Relaxed structures from a DFT study of these cases:
- Ni in place of one Si atom in the top plane of the Ni/Si-terminated NiSi(111) surface; axes b < a < c
- Ni in place of one Si atom 0.3 Å below the Ni/Si-terminated NiSi(111) surface; axes b < a < c
- Ni in place of one Si atom 2.5 Å below the Ni/Si-terminated NiSi(111) surface; axes b < a < c
- Ni in place of one Si atom 4.9 Å below the Ni/Si-terminated NiSi(111) surface; axes b < a < c

They can include metastable forms, forms that only their symmetry keeps from distorting, and reference structures, such as a clean host or a free molecule. Many lattices were held, and may come from another functional. Learned potentials proposed many of the starting structures, and made any amorphous part.

A slab (37 Ni and 39 Si atoms), relaxed in rev-vdW-DF2 with the first 26 atoms held:
76
Lattice="10.154 0 0 -0.47 7.5943 0 0 0 24.3" pbc="T T F"
Si 8.977 0.833 5.5
Si 3.665 4.63 5.5
Ni 1.128 0.699 5.714
Ni 5.97 4.496 5.714
Si 5.958 2.223 5.849
Si 0.646 6.02 5.849
Si 3.379 1.497 5.925
Si 8.221 5.294 5.925
Ni 8.209 3.022 6.06
Ni 2.897 6.819 6.06
Si 0.36 2.887 6.274
Si 5.202 6.684 6.274
Ni 7.278 0.711 7.01
Ni 1.966 4.508 7.01
Ni 4.285 3.147 7.279
Ni 9.127 6.944 7.279
Si 1.049 0.97 8.015
Si 5.891 4.768 8.015
Ni 3.354 0.836 8.229
Ni 8.196 4.633 8.229
Si 5.605 1.635 8.44
Si 8.184 2.361 8.365
Si 0.293 5.432 8.44
Si 2.872 6.158 8.365
Ni 0.281 3.159 8.575
Ni 5.123 6.956 8.575
Si 2.585 3.019 8.774
Si 7.427 6.818 8.771
Ni 9.505 0.858 9.552
Ni 4.187 4.658 9.552
Ni 6.492 3.295 9.799
Ni 1.182 7.091 9.793
Si 3.249 1.115 10.541
Si 8.082 4.933 10.521
Ni 0.248 4.805 10.745
Ni 5.571 0.997 10.76
Si 7.818 1.783 10.94
Si 0.216 2.54 10.881
Si 5.052 6.321 10.907
Si 2.498 5.585 10.98
Ni 2.472 3.308 11.081
Ni 7.311 7.097 11.081
Si 4.782 3.163 11.296
Si 9.626 6.968 11.302
Ni 1.523 1.03 12.027
Ni 6.381 4.8 12.041
Ni 8.687 3.466 12.279
Ni 3.386 7.252 12.324
Si 5.461 1.269 13.088
Si 0.149 5.078 13.084
Ni 7.758 1.146 13.209
Ni 2.436 4.934 13.249
Si 2.383 2.7 13.404
Si 7.267 6.46 13.41
Si 9.982 1.949 13.479
Si 4.755 5.68 13.502
Ni 4.676 3.444 13.565
Ni 9.476 7.262 13.577
Si 6.997 3.314 13.812
Si 1.587 7.165 13.774
Ni 3.728 1.295 14.545
Ni 8.593 4.969 14.565
Ni 5.687 7.411 14.831
Ni 0.727 3.604 14.854
Ni 3.386 6.631 14.967
Si 7.634 1.351 15.62
Ni 9.957 1.34 15.71
Ni 4.763 4.931 15.797
Si 4.727 2.73 15.914
Si 2.238 5.017 15.862
Si 2.046 2.031 15.955
Ni 6.85 3.555 16.033
Si 6.892 5.873 16.045
Si 9.273 6.718 15.989
Ni 1.279 7.316 16.011
Si 9.068 3.353 16.258

A slab (37 Ni and 39 Si atoms), relaxed in rev-vdW-DF2 with the first 26 atoms held:
76
Lattice="10.154 0 0 -0.47 7.5943 0 0 0 24.3" pbc="T T F"
Si 8.977 0.833 5.5
Si 3.665 4.63 5.5
Ni 1.128 0.699 5.714
Ni 5.97 4.496 5.714
Si 5.958 2.223 5.849
Si 0.646 6.02 5.849
Si 3.379 1.497 5.925
Si 8.221 5.294 5.925
Ni 8.209 3.022 6.06
Ni 2.897 6.819 6.06
Si 0.36 2.887 6.274
Si 5.202 6.684 6.274
Ni 7.278 0.711 7.01
Ni 1.966 4.508 7.01
Ni 4.285 3.147 7.279
Ni 9.127 6.944 7.279
Si 1.049 0.97 8.015
Si 5.891 4.768 8.015
Ni 3.354 0.836 8.229
Ni 8.196 4.633 8.229
Si 5.605 1.635 8.44
Si 8.184 2.361 8.365
Si 0.293 5.432 8.44
Si 2.872 6.158 8.365
Ni 0.281 3.159 8.575
Ni 5.123 6.956 8.575
Si 2.583 3.016 8.777
Si 7.427 6.818 8.776
Ni 4.184 4.648 9.536
Ni 9.506 0.859 9.561
Ni 6.493 3.301 9.794
Ni 1.175 7.087 9.801
Si 3.245 1.123 10.529
Si 8.066 4.935 10.541
Ni 5.568 0.988 10.721
Ni 0.237 4.808 10.754
Si 7.82 1.793 10.938
Si 0.219 2.542 10.889
Si 5.055 6.302 10.895
Si 2.496 5.565 10.97
Ni 2.471 3.293 11.097
Ni 7.293 7.101 11.09
Si 4.78 3.174 11.279
Si 9.614 6.977 11.325
Ni 1.525 1.037 12.024
Ni 6.361 4.817 12.076
Ni 8.704 3.469 12.301
Ni 3.414 7.234 12.274
Si 5.475 1.278 13.002
Si 0.104 5.1 13.103
Ni 7.752 1.151 13.202
Ni 2.434 4.937 13.243
Si 9.992 1.932 13.501
Si 2.339 2.692 13.5
Ni 4.649 3.426 13.533
Si 7.194 6.484 13.455
Si 4.652 5.696 13.631
Ni 9.444 7.266 13.598
Si 1.637 7.122 13.672
Si 6.994 3.341 13.806
Ni 3.729 1.206 14.41
Ni 8.544 5.012 14.625
Ni 0.633 3.635 14.818
Ni 5.508 7.476 14.859
Ni 3.162 6.583 15.317
Ni 0.672 6.17 15.549
Si 7.612 1.346 15.563
Ni 9.981 1.253 15.748
Si 4.957 2.42 15.775
Ni 4.651 4.651 15.83
Si 2.082 0.702 15.937
Si 2.397 4.577 15.889
Ni 6.91 3.531 16.041
Si 6.608 5.812 16.047
Si 8.754 6.8 16.178
Si 9.121 3.319 16.317

A slab (37 Ni and 39 Si atoms), relaxed in rev-vdW-DF2 with the first 26 atoms held:
76
Lattice="10.154 0 0 -0.47 7.5943 0 0 0 24.3" pbc="T T F"
Si 8.977 0.833 5.5
Si 3.665 4.63 5.5
Ni 1.128 0.699 5.714
Ni 5.97 4.496 5.714
Si 5.958 2.223 5.849
Si 0.646 6.02 5.849
Si 3.379 1.497 5.925
Si 8.221 5.294 5.925
Ni 8.209 3.022 6.06
Ni 2.897 6.819 6.06
Si 0.36 2.887 6.274
Si 5.202 6.684 6.274
Ni 7.278 0.711 7.01
Ni 1.966 4.508 7.01
Ni 4.285 3.147 7.279
Ni 9.127 6.944 7.279
Si 1.049 0.97 8.015
Si 5.891 4.768 8.015
Ni 3.354 0.836 8.229
Ni 8.196 4.633 8.229
Si 5.605 1.635 8.44
Si 8.184 2.361 8.365
Si 0.293 5.432 8.44
Si 2.872 6.158 8.365
Ni 0.281 3.159 8.575
Ni 5.123 6.956 8.575
Si 2.583 3.023 8.773
Si 7.428 6.819 8.774
Ni 4.189 4.649 9.545
Ni 9.503 0.859 9.562
Ni 6.504 3.292 9.809
Ni 1.173 7.091 9.804
Si 3.233 1.139 10.52
Si 8.087 4.934 10.528
Ni 5.555 1.002 10.729
Ni 0.248 4.803 10.764
Si 0.214 2.536 10.893
Si 2.496 5.575 10.95
Si 5.053 6.324 10.877
Si 7.804 1.772 10.98
Ni 2.468 3.305 11.093
Ni 7.302 7.101 11.091
Si 4.785 3.169 11.297
Si 9.621 6.978 11.324
Ni 1.53 1.029 12.043
Ni 6.374 4.815 12.041
Ni 8.685 3.458 12.292
Ni 3.371 7.259 12.266
Si 5.456 1.28 13.054
Si 0.095 5.101 13.098
Ni 2.425 4.944 13.238
Ni 7.762 1.162 13.29
Si 2.36 2.694 13.428
Si 4.669 5.737 13.449
Si 7.218 6.493 13.406
Si 9.994 1.939 13.498
Ni 4.64 3.462 13.561
Ni 9.542 7.267 13.59
Si 6.952 3.313 13.788
Si 1.66 7.11 13.778
Ni 3.702 1.181 14.467
Ni 8.478 4.94 14.521
Ni 0.687 3.653 14.839
Ni 5.438 7.394 14.857
Ni 8.031 7.239 15.461
Ni 9.921 1.482 15.737
Ni 4.47 5.12 15.664
Si 2.139 5.173 15.66
Si 7.359 1.475 15.777
Si 4.337 2.892 15.917
Ni 1.259 7.374 15.927
Si 1.991 2.046 16.018
Ni 6.537 3.548 15.999
Si 6.629 5.745 16.073
Si 8.896 3.419 16.153
Si 3.509 7.164 16.167

A slab (37 Ni and 39 Si atoms), relaxed in rev-vdW-DF2 with the first 26 atoms held:
76
Lattice="10.154 0 0 -0.47 7.5943 0 0 0 24.3" pbc="T T F"
Si 8.977 0.833 5.5
Si 3.665 4.63 5.5
Ni 1.128 0.699 5.714
Ni 5.97 4.496 5.714
Si 5.958 2.223 5.849
Si 0.646 6.02 5.849
Si 3.379 1.497 5.925
Si 8.221 5.294 5.925
Ni 8.209 3.022 6.06
Ni 2.897 6.819 6.06
Si 0.36 2.887 6.274
Si 5.202 6.684 6.274
Ni 7.278 0.711 7.01
Ni 1.966 4.508 7.01
Ni 4.285 3.147 7.279
Ni 9.127 6.944 7.279
Si 1.049 0.97 8.015
Si 5.891 4.768 8.015
Ni 3.354 0.836 8.229
Ni 8.196 4.633 8.229
Si 5.605 1.635 8.44
Si 8.184 2.361 8.365
Si 0.293 5.432 8.44
Si 2.872 6.158 8.365
Ni 0.281 3.159 8.575
Ni 5.123 6.956 8.575
Si 2.587 3.029 8.773
Si 7.431 6.824 8.785
Ni 9.508 0.856 9.569
Ni 4.188 4.674 9.552
Ni 6.509 3.299 9.789
Ni 1.185 7.074 9.797
Si 3.248 1.124 10.518
Si 8.093 4.927 10.53
Ni 5.569 1.014 10.723
Ni 0.256 4.809 10.772
Si 0.229 2.547 10.875
Si 5.035 6.352 10.889
Si 7.821 1.793 10.985
Ni 2.483 3.319 11.076
Si 2.475 5.597 11.059
Ni 7.312 7.108 11.109
Si 4.787 3.176 11.254
Si 9.63 6.948 11.337
Ni 1.509 0.979 11.952
Ni 6.355 4.817 12.015
Ni 8.735 3.472 12.3
Ni 3.363 7.283 12.319
Si 5.462 1.307 13.022
Si 0.192 5.208 13.169
Ni 7.733 1.162 13.287
Si 2.385 2.586 13.342
Ni 2.436 4.847 13.339
Si 10.009 1.828 13.367
Si 4.613 5.721 13.429
Si 7.107 6.483 13.425
Ni 4.649 3.473 13.505
Ni 9.29 7.195 13.596
Si 6.949 3.317 13.75
Ni 1.591 7.162 14.015
Ni 3.799 1.325 14.527
Ni 8.458 4.942 14.48
Ni 0.621 3.468 14.773
Ni 5.395 7.395 14.816
Ni 9.67 1.269 15.588
Si 1.801 1.575 15.634
Si 7.296 1.401 15.661
Si 1.924 5.101 15.685
Ni 4.396 5.14 15.666
Si 3.22 7.097 15.786
Si 4.511 2.93 15.874
Ni 6.63 3.661 15.95
Si 6.67 5.909 15.987
Si 8.978 6.661 16.003
Si 8.873 3.321 16.101
Ni 0.968 7.097 16.427

A slab (37 Ni and 39 Si atoms), relaxed in rev-vdW-DF2 with the first 26 atoms held:
76
Lattice="10.154 0 0 -0.47 7.5943 0 0 0 24.3" pbc="T T F"
Si 8.977 0.833 5.5
Si 3.665 4.63 5.5
Ni 1.128 0.699 5.714
Ni 5.97 4.496 5.714
Si 5.958 2.223 5.849
Si 0.646 6.02 5.849
Si 3.379 1.497 5.925
Si 8.221 5.294 5.925
Ni 8.209 3.022 6.06
Ni 2.897 6.819 6.06
Si 0.36 2.887 6.274
Si 5.202 6.684 6.274
Ni 7.278 0.711 7.01
Ni 1.966 4.508 7.01
Ni 4.285 3.147 7.279
Ni 9.127 6.944 7.279
Si 1.049 0.97 8.015
Si 5.891 4.768 8.015
Ni 3.354 0.836 8.229
Ni 8.196 4.633 8.229
Si 5.605 1.635 8.44
Si 8.184 2.361 8.365
Si 0.293 5.432 8.44
Si 2.872 6.158 8.365
Ni 0.281 3.159 8.575
Ni 5.123 6.956 8.575
Si 2.585 3.023 8.773
Si 7.429 6.821 8.781
Ni 9.503 0.865 9.558
Ni 4.191 4.662 9.56
Ni 6.482 3.295 9.788
Ni 1.192 7.085 9.789
Si 3.236 1.127 10.536
Si 8.072 4.918 10.53
Ni 0.245 4.799 10.748
Ni 5.566 1.014 10.757
Si 0.203 2.546 10.894
Si 5.028 6.35 10.898
Si 7.811 1.806 10.963
Si 2.483 5.578 10.998
Ni 2.463 3.299 11.072
Ni 7.312 7.104 11.098
Si 4.767 3.166 11.301
Si 9.632 6.948 11.277
Ni 1.474 1.003 11.972
Ni 6.33 4.81 11.998
Ni 8.706 3.488 12.322
Ni 3.343 7.257 12.298
Si 5.381 1.285 13.082
Si 0.187 5.213 13.107
Ni 7.667 1.144 13.213
Ni 2.431 4.808 13.225
Si 2.401 2.521 13.412
Si 7.148 6.427 13.403
Si 9.981 1.909 13.457
Si 4.591 5.735 13.476
Ni 9.259 7.266 13.48
Ni 4.644 3.458 13.574
Si 6.958 3.324 13.777
Ni 1.521 7.089 13.929
Ni 8.579 4.977 14.608
Ni 3.775 1.183 14.668
Ni 0.721 3.612 14.831
Ni 5.544 7.403 14.842
Si 2.186 5.349 15.484
Si 7.595 1.339 15.6
Si -0.319 6.598 15.634
Ni 9.995 1.278 15.665
Ni 4.615 5.119 15.688
Si 4.611 2.888 15.924
Si 6.847 5.879 15.93
Si 2.07 2.17 16.03
Ni 6.779 3.598 15.993
Si 9.035 3.292 16.228
Si 3.743 7.128 16.277
Ni 1.569 7.543 16.327

A slab (37 Ni and 39 Si atoms), relaxed in rev-vdW-DF2 with the first 26 atoms held:
76
Lattice="10.154 0 0 -0.47 7.5943 0 0 0 24.3" pbc="T T F"
Si 8.977 0.833 5.5
Si 3.665 4.63 5.5
Ni 1.128 0.699 5.714
Ni 5.97 4.496 5.714
Si 5.958 2.223 5.849
Si 0.646 6.02 5.849
Si 3.379 1.497 5.925
Si 8.221 5.294 5.925
Ni 8.209 3.022 6.06
Ni 2.897 6.819 6.06
Si 0.36 2.887 6.274
Si 5.202 6.684 6.274
Ni 7.278 0.711 7.01
Ni 1.966 4.508 7.01
Ni 4.285 3.147 7.279
Ni 9.127 6.944 7.279
Si 1.049 0.97 8.015
Si 5.891 4.768 8.015
Ni 3.354 0.836 8.229
Ni 8.196 4.633 8.229
Si 5.605 1.635 8.44
Si 8.184 2.361 8.365
Si 0.293 5.432 8.44
Si 2.872 6.158 8.365
Ni 0.281 3.159 8.575
Ni 5.123 6.956 8.575
Si 2.586 3.032 8.78
Si 7.437 6.834 8.793
Ni 9.515 0.851 9.583
Ni 4.183 4.661 9.553
Ni 6.507 3.291 9.8
Ni 1.196 7.07 9.809
Si 3.277 1.139 10.494
Si 8.093 4.941 10.516
Ni 5.594 1.014 10.734
Si 0.189 2.591 10.843
Ni 0.246 4.826 10.764
Si 5.084 6.332 10.85
Si 7.818 1.785 10.994
Ni 2.488 3.329 11.105
Si 2.464 5.587 11.13
Ni 7.34 7.103 11.128
Si 4.783 3.156 11.272
Si 9.664 6.962 11.393
Ni 1.487 1.083 11.847
Ni 6.364 4.782 11.994
Ni 3.488 7.293 12.23
Ni 8.691 3.491 12.3
Si 5.426 1.279 13.082
Si 0.113 5.096 13.166
Ni 7.714 1.139 13.309
Si 9.957 1.831 13.31
Si 4.622 5.61 13.335
Si 2.297 2.526 13.417
Ni 1.504 6.988 13.429
Ni 4.57 3.361 13.542
Ni 2.433 4.755 13.527
Si 7.076 6.441 13.453
Ni 9.239 7.181 13.662
Si 6.913 3.311 13.771
Ni 3.611 1.117 14.554
Ni 8.422 4.933 14.584
Ni 0.503 3.414 14.797
Ni 5.277 7.285 14.775
Si 1.43 0.635 15.292
Si 2.917 6.591 15.26
Ni 0.629 5.843 15.421
Ni 9.444 1.304 15.503
Si 7.127 1.34 15.643
Ni 4.428 4.948 15.595
Si 4.495 2.686 15.881
Ni 6.553 3.598 15.983
Si 2.249 4.302 16.012
Si 6.566 5.853 15.996
Si 8.807 6.752 16.117
Si 8.778 3.294 16.211

A slab (37 Ni and 39 Si atoms), relaxed in rev-vdW-DF2 with the first 26 atoms held:
76
Lattice="10.154 0 0 -0.47 7.5943 0 0 0 24.3" pbc="T T F"
Si 8.977 0.833 5.5
Si 3.665 4.63 5.5
Ni 1.128 0.699 5.714
Ni 5.97 4.496 5.714
Si 5.958 2.223 5.849
Si 0.646 6.02 5.849
Si 3.379 1.497 5.925
Si 8.221 5.294 5.925
Ni 8.209 3.022 6.06
Ni 2.897 6.819 6.06
Si 0.36 2.887 6.274
Si 5.202 6.684 6.274
Ni 7.278 0.711 7.01
Ni 1.966 4.508 7.01
Ni 4.285 3.147 7.279
Ni 9.127 6.944 7.279
Si 1.049 0.97 8.015
Si 5.891 4.768 8.015
Ni 3.354 0.836 8.229
Ni 8.196 4.633 8.229
Si 5.605 1.635 8.44
Si 8.184 2.361 8.365
Si 0.293 5.432 8.44
Si 2.872 6.158 8.365
Ni 0.281 3.159 8.575
Ni 5.123 6.956 8.575
Si 2.572 3.018 8.76
Si 7.426 6.805 8.771
Ni 9.463 0.829 9.486
Ni 4.17 4.639 9.532
Ni 6.515 3.304 9.813
Ni 1.16 7.086 9.769
Si 3.183 1.129 10.516
Si 8.127 5.057 10.571
Ni 5.484 1.001 10.724
Ni 0.238 4.67 10.709
Si 7.8 1.709 10.901
Si 0.186 2.406 10.876
Si 2.405 5.558 10.914
Si 4.945 6.307 10.887
Ni 7.081 7.08 11.038
Ni 2.437 3.29 11.06
Si 4.748 3.156 11.283
Ni 9.483 6.87 11.421
Ni 6.309 4.79 12.011
Ni 1.53 1.004 12.057
Ni 8.629 3.411 12.229
Ni 3.293 7.224 12.259
Si 5.358 1.258 13.048
Si -0.022 5.172 12.962
Ni 7.666 1.109 13.184
Ni 2.317 4.927 13.194
Si 7.21 6.463 13.338
Si 9.922 1.868 13.434
Si 2.313 2.682 13.38
Si 4.594 5.714 13.45
Ni 4.59 3.446 13.575
Si 6.917 3.283 13.722
Si 1.555 7.082 13.741
Ni 9.401 7.244 13.829
Ni 3.617 1.16 14.505
Ni 8.464 4.944 14.525
Ni 0.593 3.606 14.761
Ni 5.455 7.383 14.827
Si 7.437 1.363 15.585
Si 2.113 5.151 15.592
Ni 9.812 1.389 15.748
Ni 4.5 5.157 15.688
Si 4.333 2.923 15.926
Ni 6.558 3.582 15.904
Ni 1.228 7.384 15.93
Si 1.929 2.096 15.959
Si 6.789 5.869 15.965
Si 9.14 6.729 16.077
Si 8.834 3.367 16.177
Si 3.503 7.143 16.177
